Relaxed surfaces of V2Zn3O8 (P4332)

Miller indices refer to the conventional cell with roughly a = 8.3 Å. A slab's termination, or an adsorbate's site, needn't be the most stable one. Unless it was free, the lattice is the bulk crystal's, which may come from another functional.

A (310) slab (128 O, 32 V and 48 Zn atoms), relaxed in r2SCAN+U with the first 94 atoms held:
208
Lattice="8.3243 0 0 0 26.3236 0 0 0 26.5407" pbc="T T F"
O 3.071 3.241 11.127
O 7.29 9.864 11.113
O 7.23 3.324 11.229
V 6.314 13.207 11.207
O 7.46 23.023 11.246
V 6.172 0.09 11.341
Zn 5.077 3.41 11.256
V 4.233 6.67 11.341
O 2.946 22.987 11.318
O 3.115 9.72 11.4
Zn 5.203 10.03 11.376
O 7.334 16.287 11.358
O 3.175 16.419 11.364
Zn 5.328 16.492 11.415
V 4.091 19.698 11.386
O 5.253 14.416 11.789
Zn 7.158 21.019 11.835
O 0.99 1.485 11.905
Zn 7.41 8.016 11.914
O 1.094 14.41 11.92
O 0.987 20.991 11.92
O 5.149 1.384 11.988
O 5.256 7.965 11.988
Zn 3.247 14.359 11.994
O 5.152 20.89 12.004
Zn 2.996 1.356 12.073
O 1.091 7.959 12.119
V 8.253 2.677 12.523
Zn 1.166 5.883 12.493
O 7.337 5.957 12.545
Zn 1.041 12.345 12.533
O 7.277 12.655 12.509
O 3.172 6.088 12.551
V 0.071 15.705 12.567
V 2.01 22.286 12.567
O 7.108 25.711 12.59
V 2.152 9.169 12.702
Zn 0.915 18.965 12.652
O 3.068 19.051 12.68
O 3.298 25.675 12.662
O 3.128 12.511 12.795
O 7.233 19.134 12.781
O 1.034 17.007 13.119
Zn 7.284 23.771 13.111
O 0.865 3.927 13.224
O 5.379 3.998 13.26
O 1.216 10.48 13.28
O 5.027 10.551 13.316
O 5.209 17.293 13.263
O 1.047 23.508 13.278
Zn 3.122 17.031 13.429
O 5.196 23.795 13.421
O 7.29 1.966 13.746
V 6.314 5.309 13.839
O 3.071 21.667 13.76
O 7.46 15.126 13.879
Zn 5.077 21.836 13.889
O 7.23 21.751 13.861
O 3.115 1.823 14.032
Zn 5.203 2.133 14.008
O 7.334 8.39 13.99
O 3.175 8.521 13.996
Zn 5.328 8.595 14.048
V 4.091 11.801 14.018
O 2.946 15.09 13.95
V 6.172 18.516 13.973
V 4.233 25.097 13.973
O 5.253 6.519 14.422
Zn 7.41 0.119 14.547
Zn 7.158 13.122 14.467
O 0.99 19.912 14.537
O 5.256 0.068 14.62
O 1.094 6.513 14.553
Zn 3.247 6.462 14.626
O 5.152 12.993 14.636
O 0.987 13.094 14.553
O 5.149 19.81 14.62
Zn 2.996 19.782 14.706
O 1.091 0.062 14.751
O 7.277 4.758 15.141
Zn 1.166 24.31 15.125
Zn 1.041 4.448 15.165
V 0.071 7.808 15.2
V 2.01 14.388 15.2
O 7.108 17.814 15.223
V 8.253 21.104 15.155
O 7.337 24.383 15.177
O 3.172 24.514 15.183
V 2.152 1.271 15.334
Zn 0.915 11.068 15.284
O 3.068 11.154 15.312
O 3.298 17.778 15.294
O 3.128 4.614 15.427
O 7.233 11.237 15.413
O 3.403 15.031 7.316
O 7.076 21.402 7.257
O 7.14 8.61 7.546
O 3.224 1.655 7.564
O 5.216 6.838 7.786
O 5.043 13.102 8.075
O 5.353 19.552 8.062
O 4.858 25.939 8.091
V 6.177 20.988 8.489
O 2.773 4.438 8.649
Zn 4.047 5.732 8.609
V 6.121 8.051 8.609
V 4.236 14.522 8.561
V 4.14 1.039 8.699
O 7.488 11.138 8.665
Zn 5.584 11.415 8.704
Zn 4.862 17.898 8.749
O 7.473 24.011 8.691
O 2.959 17.501 8.806
O 4.982 22.439 8.827
Zn 5.578 24.312 8.767
O 4.955 9.493 9.113
O 5.438 16.006 9.074
O 5.305 2.352 9.267
O 0.802 2.558 9.303
O 1.242 9.47 9.256
O 1.272 22.241 9.277
Zn 7.186 2.36 9.398
Zn 7.296 15.71 9.407
O 0.884 15.826 9.393
Zn 3.055 9.14 9.473
Zn 3.237 22.147 9.472
O 7.304 20.6 9.84
V 1.913 3.771 9.926
O 7.019 7.246 9.935
V 0.094 10.546 9.905
Zn 1.147 13.802 9.929
O 3.092 14.096 9.852
Zn 0.942 20.32 9.938
V 0.161 23.488 9.89
O 3.351 7.198 10.005
O 7.342 13.797 9.955
Zn 0.995 0.513 10.086
O 2.99 0.525 10.071
O 7.325 0.528 10.125
V 2.035 16.998 10.062
O 3.096 20.309 10.133
O 1.172 24.857 10.278
O 0.953 5.054 10.607
O 5.151 5.329 10.645
Zn 7.288 5.432 10.583
O 0.982 11.91 10.575
O 1.15 18.393 10.578
O 5.356 11.887 10.669
O 5.017 18.428 10.732
O 5.207 25.178 10.673
Zn 3.134 24.938 10.87
Zn 7.296 15.864 15.67
O 0.855 22.374 15.808
O 1.194 2.591 15.872
O 0.989 9.149 15.896
O 5.115 9.424 15.934
O 1.044 15.624 15.868
O 5.144 2.568 15.965
Zn 3.126 9.046 15.958
O 5.312 22.408 15.963
O 5.334 15.944 16.262
O 3.163 13.95 16.416
O 7.258 20.493 16.408
O 7.513 7.28 16.536
Zn 5.157 13.965 16.455
O 7.152 13.953 16.469
V 6.197 23.804 16.478
O 3.18 0.681 16.585
Zn 5.309 0.676 16.612
V 4.256 3.932 16.636
O 2.857 7.232 16.606
V 6.075 10.707 16.615
Zn 5.104 20.482 16.602
O 7.254 0.382 16.689
V 4.323 17.313 16.651
O 3.142 20.202 16.7
Zn 7.217 5.338 17.067
Zn 3.024 12.118 17.143
Zn 7.399 18.655 17.069
O 5.046 24.976 17.147
Zn 3.133 25.092 17.134
O 4.965 11.92 17.237
O 5.404 5.008 17.285
O 1.143 12.126 17.273
O 5.434 18.561 17.264
O 0.793 4.985 17.427
O 1.275 24.795 17.466
O 0.819 18.363 17.714
O 7.122 23.3 17.734
Zn 1.422 3.063 17.836
V 8.303 13.439 17.842
Zn 1.415 16.49 17.774
O 3.311 16.79 17.849
Zn 0.7 22.903 17.792
O 3.326 3.34 17.876
V 1.959 6.427 17.932
Zn 8.209 8.746 17.931
O 6.935 10.04 17.892
V 0.074 26.28 17.98
V 2.015 19.813 18.051
O 0.695 14.862 18.45
O 0.88 1.376 18.466
O 1.191 21.249 18.479
O 1.053 7.64 18.755
O 2.978 5.868 18.995
O 7.386 12.823 18.976
O 7.565 25.771 19.225
O 2.913 19.4 19.284

A (110) slab (64 O, 16 V and 24 Zn atoms), relaxed in r2SCAN+U:
104
Lattice="8.3243 0 0 0 11.7723 0 0 0 26.4832" pbc="T T F"
O 6.953 3.042 7.267
O 7.615 11.674 7.267
O 7.56 5.93 7.387
O 7.007 8.785 7.387
Zn 5.875 0.049 7.964
Zn 0.368 2.894 7.964
O 1.387 1.33 8.333
O 4.856 1.613 8.333
O 1.262 4.436 8.511
O 4.981 10.279 8.511
V 5.895 3.065 8.576
V 0.348 11.651 8.576
O 4.89 4.454 8.668
V 0.09 5.869 8.72
V 6.153 8.847 8.72
O 1.353 10.261 8.668
O 1.078 7.225 8.869
O 5.166 7.49 8.869
Zn 3.122 1.472 9.205
Zn 3.01 4.604 9.152
Zn 3.233 10.111 9.152
O 7.673 0.083 9.949
O 6.895 2.86 9.949
O 7.271 5.687 10.113
O 7.296 9.028 10.113
Zn 5.328 6.118 10.167
Zn 0.915 8.597 10.167
O 3.286 2.995 10.365
O 2.957 11.72 10.365
O 3.184 5.864 10.613
O 3.059 8.852 10.613
Zn 7.284 1.472 11.432
Zn 7.429 4.578 11.68
Zn 7.138 10.137 11.68
O 1.034 1.351 11.775
O 5.21 1.593 11.775
V 4.27 3.031 11.783
O 5.262 4.461 11.769
O 0.981 10.254 11.769
V 1.973 11.685 11.783
O 1.132 4.551 11.899
O 1.219 7.317 11.887
O 5.024 7.398 11.887
O 5.111 10.164 11.899
V 2.175 5.913 11.979
V 4.068 8.803 11.979
O 7.343 2.957 13.015
O 7.224 11.759 13.015
Zn 5.085 0.085 13.142
Zn 1.159 2.859 13.142
O 3.196 3.031 13.108
O 3.047 11.684 13.108
Zn 5.321 5.971 13.341
Zn 0.923 8.745 13.341
O 7.358 5.798 13.375
O 7.209 8.917 13.375
O 3.181 5.873 13.468
O 3.062 8.843 13.468
V 8.231 0.027 14.505
V 6.337 2.917 14.505
O 0.862 1.431 14.597
O 5.381 1.512 14.597
O 5.294 4.278 14.584
O 0.949 10.437 14.584
O 1.1 4.368 14.714
V 0.108 5.799 14.7
O 1.047 7.237 14.708
O 5.196 7.479 14.708
V 6.135 8.917 14.7
O 5.143 10.347 14.714
Zn 3.267 4.251 14.803
Zn 2.976 10.464 14.803
Zn 3.122 7.358 15.051
O 7.346 2.965 15.87
O 7.221 11.75 15.87
O 7.448 5.834 16.118
O 7.12 8.881 16.118
Zn 5.077 0.232 16.317
Zn 1.166 2.711 16.317
O 3.109 3.142 16.37
O 3.134 11.573 16.37
O 2.733 5.969 16.534
O 3.511 8.746 16.534
Zn 7.172 4.225 17.331
Zn 7.284 7.358 17.278
Zn 7.395 10.49 17.331
O 1.003 1.339 17.614
O 5.24 1.604 17.614
V 4.253 2.96 17.764
O 0.728 4.375 17.815
O 5.515 10.34 17.815
V 1.991 11.755 17.764
V 1.733 5.765 17.908
V 4.51 8.951 17.908
O 5.424 4.393 17.972
O 0.819 10.322 17.972
O 0.694 7.216 18.151
O 5.549 7.499 18.151
Zn 4.53 5.936 18.519
Zn 1.713 8.78 18.519
O 2.845 0.044 19.096
O 3.398 2.899 19.096
O 2.791 5.787 19.216
O 3.453 8.928 19.216

A (311) slab (160 O, 40 V and 60 Zn atoms), relaxed in r2SCAN+U with the first 117 atoms held:
260
Lattice="11.7723 0 0 5.8861 19.5221 0 0 0 28.5251" pbc="T T F"
V 5.986 7.129 11.503
V 14.615 16.89 11.503
Zn 7.447 4.02 11.601
Zn 4.415 4.154 11.677
Zn 3.032 8.74 11.677
Zn 7.269 13.62 11.677
Zn 1.383 4.127 11.829
Zn 8.918 9.008 11.829
Zn 10.301 13.593 11.829
Zn 11.594 18.635 11.753
Zn 13.333 13.727 11.904
V 8.729 0.857 12.002
V 11.872 10.618 12.002
V 2.943 1.008 12.088
O 10.341 7.496 12.208
V 5.886 10.588 12.173
O 11.803 12.312 12.238
O 10.261 17.2 12.234
O 5.886 2.708 12.3
O 4.575 7.62 12.337
O 13.115 7.63 12.283
O 8.709 2.524 12.39
O 2.943 2.753 12.396
O 7.433 7.565 12.428
O 5.975 12.276 12.443
O 7.487 17.174 12.386
O 16.027 17.221 12.412
O 13.168 17.326 12.428
O 11.892 2.567 12.481
O 14.627 12.281 12.454
O 8.798 12.462 12.556
Zn 5.797 15.999 12.856
Zn 9.007 6.212 13.008
Zn 11.683 15.946 13.159
O 11.892 9.856 13.535
O 14.684 19.483 13.459
O 2.854 0.142 13.561
O 5.975 0.147 13.573
O 7.433 4.858 13.587
O 2.943 9.67 13.619
O 8.709 9.899 13.626
O 7.282 14.619 13.587
O 10.141 14.725 13.603
O 13.373 14.772 13.63
O 4.575 4.803 13.679
O 13.115 4.794 13.732
O 5.886 9.716 13.716
O 11.803 0.111 13.777
V 5.886 1.835 13.842
O 10.341 4.927 13.808
O 16.147 14.745 13.781
V 14.715 11.415 13.928
V 11.872 1.805 14.013
V 8.729 11.566 14.013
Zn 7.447 18.218 14.111
Zn 8.918 3.415 14.187
Zn 13.155 8.296 14.187
Zn 16.187 18.352 14.187
Zn 3.032 3.684 14.338
Zn 4.415 8.269 14.338
Zn 5.708 13.311 14.263
Zn 13.155 18.325 14.338
Zn 7.447 8.403 14.414
V 5.986 5.294 14.512
V 8.729 15.055 14.512
V 14.715 15.206 14.598
O 4.455 2.172 14.718
V 11.772 5.264 14.683
O 5.917 6.988 14.748
O 4.374 11.876 14.744
O 7.229 2.305 14.793
O 10.461 2.296 14.846
O 5.886 16.906 14.81
O 1.547 2.241 14.938
O 13.373 11.85 14.896
O 10.141 11.897 14.922
O 7.282 12.002 14.938
O 8.709 16.722 14.899
O 14.715 16.951 14.906
O 8.74 6.957 14.964
O 11.861 6.951 14.953
O 11.892 16.765 14.991
O 2.912 7.138 15.066
Zn 11.683 10.675 15.366
Zn 3.121 0.887 15.518
Zn 5.797 10.622 15.669
O 6.006 4.532 16.044
O 8.798 14.159 15.969
O 8.829 4.346 16.129
O 2.823 4.575 16.136
O 13.168 9.295 16.097
O 4.255 9.4 16.113
O 7.487 9.447 16.139
O 5.975 14.345 16.082
O 14.627 14.34 16.071
O 7.433 19.056 16.097
O 11.772 4.391 16.225
O 13.115 18.992 16.242
O 16.347 19.001 16.189
O 10.261 9.421 16.291
O 11.803 14.309 16.287
O 10.341 19.125 16.317
V 8.829 6.091 16.437
V 5.886 16.033 16.352
V 2.843 6.242 16.523
V 11.872 16.003 16.523
Zn 13.333 12.894 16.621
Zn 7.269 2.972 16.697
Zn 10.301 13.028 16.697
Zn 8.918 17.613 16.697
Zn 10.301 2.945 16.848
Zn 11.594 7.986 16.772
Zn 7.269 13.001 16.848
Zn 14.804 17.881 16.848
Zn 1.56 3.079 16.924
V 14.615 9.731 17.022
V 5.986 19.492 17.022
O 8.586 2.974 7.326
O 6.202 13.101 7.316
O 2.737 3.342 7.509
O 11.995 12.899 7.515
O 6.291 10.706 8.498
O 8.757 0.54 8.615
O 2.629 0.976 8.633
O 7.41 5.718 8.644
O 4.248 5.79 8.638
O 7.319 15.552 8.604
O 10.113 5.733 8.707
O 13.264 5.724 8.694
O 11.836 10.399 8.687
V 6.072 12.411 8.732
O 16.35 15.601 8.68
V 8.768 2.372 8.767
O 10.452 15.445 8.838
O 13.172 15.376 8.838
V 2.783 2.639 8.918
V 11.93 12.271 8.959
Zn 5.78 4.714 9.095
Zn 11.666 4.602 9.194
Zn 8.844 14.31 9.189
Zn 14.908 14.384 9.224
Zn 13.154 9.154 9.315
Zn 7.097 9.319 9.35
Zn 10.391 9.291 9.32
O 5.997 18.015 9.311
Zn 13.312 18.828 9.283
O 10.339 2.886 9.379
O 4.409 12.799 9.419
V 5.992 16.112 9.405
Zn 7.682 18.994 9.434
Zn 16.146 18.951 9.386
V 2.869 6.204 9.491
V 8.745 6.292 9.454
O 8.777 8.232 9.536
O 4.463 3.114 9.706
O 10.504 12.849 9.735
V 11.823 15.883 9.654
O 7.331 2.984 9.756
O 2.808 8.005 9.782
O 7.408 13.019 9.77
O 11.916 17.701 9.84
O 1.26 3.14 9.863
O 11.703 7.862 9.879
O 13.446 12.772 9.878
O 5.996 7.858 10.045
O 8.782 17.546 10.008
O 14.77 17.713 10.017
Zn 5.783 1.848 10.445
Zn 15.047 11.732 10.53
Zn 11.624 1.929 10.628
O 2.911 5.294 11.002
O 8.678 5.538 11.028
O 6.05 15.356 10.992
O 7.279 0.458 11.085
O 10.161 0.597 11.083
O 11.768 5.362 11.144
O 13.312 10.19 11.123
O 1.586 0.621 11.158
O 4.386 0.576 11.236
O 5.909 5.37 11.156
O 10.438 10.117 11.19
O 8.869 14.948 11.174
O 14.631 15.235 11.179
O 7.237 10.093 11.274
O 4.452 10.28 11.284
O 11.806 15.01 11.269
V 11.764 7.058 11.381
V 8.832 16.703 11.429
V 5.883 0.042 17.125
V 8.824 9.899 17.069
O 7.456 6.478 17.333
O 10.258 6.595 17.318
O 16.238 16.366 17.271
O 7.243 16.509 17.272
O 5.898 1.735 17.4
O 11.797 1.735 17.396
O 14.591 11.392 17.405
O 8.886 11.61 17.426
O 11.778 11.614 17.416
O 13.304 16.422 17.439
O 10.45 16.507 17.371
O 2.799 1.573 17.548
O 4.266 6.495 17.461
O 13.148 6.659 17.466
O 8.797 1.822 17.569
O 6.065 11.067 17.739
Zn 5.557 4.996 17.878
Zn 15.091 14.916 17.925
Zn 11.573 5.239 18.053
O 2.943 8.887 18.503
O 5.999 18.759 18.488
O 8.722 9.031 18.585
O 7.02 3.942 18.737
O 14.668 18.635 18.747
O 11.741 18.775 18.651
O 1.268 4.05 18.844
O 10.179 4.075 18.794
O 11.86 9.05 18.806
O 7.43 13.502 18.792
O 10.651 13.918 18.817
O 13.543 13.88 18.764
Zn 7.512 7.512 18.994
V 11.792 10.806 18.984
O 8.803 18.39 19.016
V 2.908 0.802 19.1
V 8.837 0.91 19.063
O 4.469 13.829 19.074
Zn 7.1 17.313 19.145
O 4.241 4.241 19.163
Zn 4.229 7.536 19.177
Zn 13.236 7.786 19.214
Zn 10.443 17.371 19.189
Zn 13.212 17.541 19.199
O 5.842 8.507 19.26
V 5.811 10.358 19.277
Zn 14.91 12.312 19.26
Zn 9.136 12.872 19.257
Zn 5.879 2.355 19.373
Zn 11.768 2.382 19.426
V 8.571 4.488 19.636
V 12.083 14.476 19.658
V 2.713 4.7 19.823
O 13.118 11.289 19.784
V 6.08 14.196 19.822
O 7.471 1.323 19.918
O 4.288 1.36 19.854
O 10.223 1.359 19.896
O 4.39 10.939 19.896
O 10.323 11.307 19.91
O 11.926 16.293 19.917
O 1.59 1.341 19.951
O 8.392 6.159 19.964
O 2.716 6.548 19.978
O 6.394 15.869 20.048
Zn 8.795 10.268 20.064
O 7.067 10.742 20.388
O 8.595 3.768 21.038
O 12.095 13.821 21.093
O 6.157 13.497 21.24
O 2.587 4.098 21.273
